Relaxed surfaces of Zr5Ir3Au7 (Cmcm)

Miller indices refer to the conventional cell with roughly a = 5.0 Å, b = 8.8 Å, c = 24.9 Å. A slab's termination, or an adsorbate's site, needn't be the most stable one. Unless it was free, the lattice is the bulk crystal's, which may come from another functional.

A (001) slab (14 Au, 6 Ir and 10 Zr atoms), relaxed in r2SCAN with the first 18 atoms held:
30
Lattice="4.9704 0 0 2.4852 4.4103 0 0 0 37.4938" pbc="T T F"
Au 2.485 0.803 12.539
Zr 4.97 2.229 12.547
Au 2.485 3.718 12.548
Ir 4.97 1.02 15.042
Zr 2.485 2.301 15.042
Au 4.97 3.835 15.042
Au 2.485 0.803 17.545
Zr 4.97 2.229 17.537
Au 2.485 3.718 17.536
Ir 4.97 0.978 19.949
Au 4.97 3.815 19.996
Zr 2.485 2.307 20.135
Zr 4.97 2.103 22.398
Au 2.485 0.595 22.538
Ir 2.485 3.433 22.584
Au 4.97 0.692 24.998
Zr 2.485 2.181 24.996
Au 4.97 3.607 24.988
Au 2.485 0.661 7.445
Zr 4.97 2.094 7.696
Ir 2.485 3.519 7.802
Zr 2.485 2.305 9.976
Ir 4.97 0.981 10.051
Au 4.97 3.808 10.07
Au 2.485 0.589 27.468
Zr 4.97 2.136 27.521
Ir 2.485 3.398 27.492
Zr 2.485 2.299 29.864
Au 4.97 0.803 30.005
Au 4.97 3.734 30.053

A (001) slab (14 Au, 6 Ir and 10 Zr atoms), relaxed in r2SCAN with the first 18 atoms held:
30
Lattice="4.9704 0 0 2.4852 4.4103 0 0 0 37.4048" pbc="T T F"
Ir 2.485 3.433 12.407
Au 2.485 0.595 12.454
Zr 4.97 2.103 12.593
Zr 2.485 2.307 14.856
Ir 4.97 0.978 15.042
Au 4.97 3.815 14.996
Au 2.485 0.803 17.447
Zr 4.97 2.229 17.454
Au 2.485 3.718 17.456
Ir 4.97 1.02 19.949
Zr 2.485 2.301 19.949
Au 4.97 3.835 19.949
Zr 4.97 2.229 22.444
Au 2.485 3.718 22.443
Au 2.485 0.803 22.452
Ir 4.97 0.978 24.856
Au 4.97 3.815 24.903
Zr 2.485 2.307 25.042
Au 2.485 0.606 7.398
Zr 4.97 2.111 7.481
Ir 2.485 3.417 7.755
Au 4.97 0.723 10.008
Zr 2.485 2.175 10
Au 4.97 3.601 9.961
Zr 4.97 2.126 27.317
Au 2.485 0.606 27.428
Ir 2.485 3.444 27.478
Zr 2.485 2.274 29.79
Au 4.97 0.799 29.894
Au 4.97 3.696 29.957

A (110) slab (42 Au, 18 Ir and 30 Zr atoms), relaxed in r2SCAN:
90
Lattice="5.0623 0 0 0 24.8983 0 0 0 27.426" pbc="T T F"
Au 4.559 16.096 7.674
Au 4.559 21.252 7.674
Au 4.212 1.358 7.771
Au 4.196 6.225 7.808
Au 4.212 11.091 7.771
Zr 0.754 3.782 8.325
Zr 0.754 8.667 8.325
Zr 0.811 13.451 8.441
Zr 0.739 18.674 8.423
Zr 0.811 23.896 8.441
Au 2.04 16.132 8.894
Au 2.04 21.215 8.894
Ir 1.732 1.359 9.091
Ir 1.7 6.225 9.139
Ir 1.732 11.09 9.091
Au 3.287 3.763 9.611
Au 3.287 8.686 9.611
Ir 3.502 18.674 9.728
Ir 3.483 13.706 9.765
Ir 3.483 23.642 9.765
Zr 4.552 16.142 10.388
Zr 4.552 21.205 10.388
Zr 4.438 1.198 10.502
Zr 4.438 11.251 10.502
Zr 4.445 6.225 10.551
Au 0.764 3.744 11.121
Au 0.764 8.705 11.121
Au 0.893 13.717 11.209
Au 0.888 18.674 11.184
Au 0.893 23.631 11.209
Au 1.889 1.276 11.941
Au 1.889 11.173 11.941
Au 2.091 16.176 11.891
Au 2.091 21.171 11.891
Au 1.886 6.225 11.989
Zr 3.412 13.581 12.626
Zr 3.4 18.674 12.575
Zr 3.412 23.767 12.626
Zr 3.332 3.731 12.662
Zr 3.332 8.718 12.662
Ir 4.383 1.313 13.292
Ir 4.356 6.225 13.329
Ir 4.383 11.136 13.292
Au 4.624 16.181 13.331
Au 4.624 21.167 13.331
Au 0.802 3.731 14.095
Au 0.802 8.718 14.095
Ir 1.044 13.762 14.134
Ir 1.071 18.674 14.097
Ir 1.044 23.585 14.134
Zr 2.014 1.132 14.8
Zr 2.014 11.317 14.8
Zr 2.095 16.18 14.764
Zr 2.095 21.167 14.764
Zr 2.027 6.225 14.851
Au 3.541 18.674 15.437
Au 3.336 3.727 15.535
Au 3.336 8.722 15.535
Au 3.537 13.725 15.485
Au 3.537 23.623 15.485
Au 4.534 1.267 16.217
Au 4.538 6.225 16.242
Au 4.534 11.182 16.217
Au 4.663 16.194 16.305
Au 4.663 21.154 16.305
Zr 0.988 13.647 16.924
Zr 0.981 18.674 16.875
Zr 0.988 23.7 16.924
Zr 0.874 3.693 17.038
Zr 0.874 8.756 17.038
Ir 1.944 1.257 17.661
Ir 1.925 6.225 17.698
Ir 1.944 11.192 17.661
Au 2.14 16.212 17.815
Au 2.14 21.135 17.815
Ir 3.694 13.808 18.335
Ir 3.726 18.674 18.287
Ir 3.694 23.539 18.335
Au 3.387 3.683 18.533
Au 3.387 8.766 18.533
Zr 4.616 1.002 18.985
Zr 4.687 6.225 19.003
Zr 4.616 11.447 18.985
Zr 4.673 16.232 19.101
Zr 4.673 21.116 19.101
Au 1.23 18.674 19.618
Au 1.215 13.807 19.655
Au 1.215 23.54 19.655
Au 0.867 3.647 19.752
Au 0.867 8.803 19.752

A (010) slab (42 Au, 18 Ir and 30 Zr atoms), relaxed in r2SCAN:
90
Lattice="4.9704 0 0 0 24.8983 0 0 0 27.0808" pbc="T T F"
Au 0 13.817 7.443
Au 0 18.674 7.437
Au 0 23.53 7.443
Au 2.485 16.096 7.56
Au 2.485 21.252 7.56
Au 0 3.662 7.664
Au 0 8.787 7.664
Ir 2.485 1.355 8.003
Ir 2.485 6.225 8.029
Ir 2.485 11.094 8.003
Zr 2.485 13.575 9.062
Zr 0 16.178 9.081
Zr 2.485 18.674 9.06
Zr 0 21.169 9.081
Zr 2.485 23.772 9.062
Zr 0 1.134 9.241
Zr 2.485 3.738 9.15
Zr 0 6.225 9.189
Zr 2.485 8.712 9.15
Zr 0 11.316 9.241
Ir 0 18.674 10.309
Ir 0 13.755 10.361
Ir 0 23.593 10.361
Au 2.485 16.166 10.541
Au 2.485 21.181 10.541
Au 0 3.747 10.636
Au 0 8.702 10.636
Au 2.485 1.286 10.809
Au 2.485 6.225 10.814
Au 2.485 11.163 10.809
Au 2.485 13.715 11.929
Au 2.485 18.674 11.903
Au 2.485 23.632 11.929
Au 0 16.185 12.003
Au 0 21.162 12.003
Au 2.485 3.732 12.143
Au 2.485 8.717 12.143
Ir 0 1.321 12.297
Ir 0 6.225 12.345
Ir 0 11.129 12.297
Zr 0 13.582 13.411
Zr 0 18.674 13.429
Zr 0 23.765 13.411
Zr 2.485 16.18 13.521
Zr 2.485 21.167 13.521
Zr 0 3.731 13.56
Zr 0 8.718 13.56
Zr 2.485 1.133 13.67
Zr 2.485 6.225 13.652
Zr 2.485 11.316 13.67
Ir 2.485 18.674 14.736
Ir 2.485 13.77 14.784
Ir 2.485 23.578 14.784
Au 0 16.181 14.938
Au 0 21.166 14.938
Au 2.485 3.736 15.077
Au 2.485 8.713 15.077
Au 0 1.266 15.151
Au 0 6.225 15.178
Au 0 11.183 15.151
Au 0 13.735 16.271
Au 0 18.674 16.267
Au 0 23.612 16.271
Au 2.485 16.196 16.444
Au 2.485 21.152 16.444
Au 0 3.717 16.54
Au 0 8.732 16.54
Ir 2.485 1.306 16.72
Ir 2.485 11.143 16.72
Ir 2.485 6.225 16.772
Zr 2.485 13.583 17.84
Zr 2.485 23.765 17.84
Zr 0 16.187 17.931
Zr 2.485 18.674 17.892
Zr 0 21.161 17.931
Zr 0 1.126 18.019
Zr 2.485 3.729 17.999
Zr 0 6.225 18.021
Zr 2.485 8.72 17.999
Zr 0 11.323 18.019
Ir 0 13.804 19.078
Ir 0 18.674 19.052
Ir 0 23.543 19.078
Au 2.485 16.112 19.417
Au 2.485 21.236 19.417
Au 0 3.647 19.521
Au 0 8.802 19.521
Au 2.485 1.368 19.637
Au 2.485 6.225 19.644
Au 2.485 11.081 19.637

A (001) slab (14 Au, 6 Ir and 10 Zr atoms), relaxed in RPBE with the first 18 atoms held:
30
Lattice="5.0257 0 0 2.5128 4.4756 0 0 0 37.7443" pbc="T T F"
Au 5.026 0.702 12.6
Zr 2.513 2.215 12.602
Au 5.026 3.652 12.593
Au 2.513 0.586 15.124
Zr 5.026 2.146 15.124
Ir 2.513 3.426 15.124
Au 5.026 0.702 17.647
Zr 2.513 2.215 17.646
Au 5.026 3.652 17.655
Au 2.513 0.608 20.132
Ir 2.513 3.472 20.09
Zr 5.026 2.139 20.279
Zr 2.513 2.337 22.558
Ir 5.026 1.004 22.747
Au 5.026 3.868 22.705
Au 2.513 0.823 25.182
Zr 5.026 2.261 25.191
Au 2.513 3.774 25.19
Au 5.026 3.796 7.391
Zr 2.513 2.34 7.716
Ir 5.026 0.907 7.801
Zr 5.026 2.139 9.993
Au 2.513 0.609 10.094
Ir 2.513 3.469 10.081
Ir 5.026 1.034 27.702
Au 5.026 3.877 27.694
Zr 2.513 2.301 27.753
Zr 5.026 2.118 30.088
Au 2.513 0.67 30.344
Au 2.513 3.639 30.292

A (001) slab with CO added as an adsorbate (14 Au, 1 C, 6 Ir, 1 O and 10 Zr atoms), relaxed in RPBE with the first 24 atoms held:
32
Lattice="5.0257 0 0 2.5128 4.4756 0 0 0 37.7443" pbc="T T F"
Au 2.513 0.67 6.15
Au 2.513 3.639 6.203
Zr 5.026 2.118 6.406
Zr 2.513 2.301 8.741
Ir 5.026 1.034 8.793
Au 5.026 3.877 8.8
Au 2.513 0.823 11.312
Zr 5.026 2.261 11.303
Au 2.513 3.774 11.305
Ir 5.026 1.004 13.747
Au 5.026 3.868 13.789
Zr 2.513 2.337 13.936
Zr 5.026 2.139 16.216
Au 2.513 0.608 16.362
Ir 2.513 3.472 16.405
Au 5.026 0.702 18.847
Zr 2.513 2.215 18.849
Au 5.026 3.652 18.84
Au 2.513 0.586 21.371
Zr 5.026 2.146 21.371
Ir 2.513 3.426 21.371
Au 5.026 0.702 23.894
Zr 2.513 2.215 23.893
Au 5.026 3.652 23.902
Au 2.514 0.625 26.393
Zr 5.027 2.164 26.465
Ir 2.515 3.471 26.483
Zr 2.513 2.252 28.809
Ir 5.023 0.665 28.9
Au 5.024 3.703 28.954
C 5.021 0.948 30.745
O 5.019 1.118 31.902
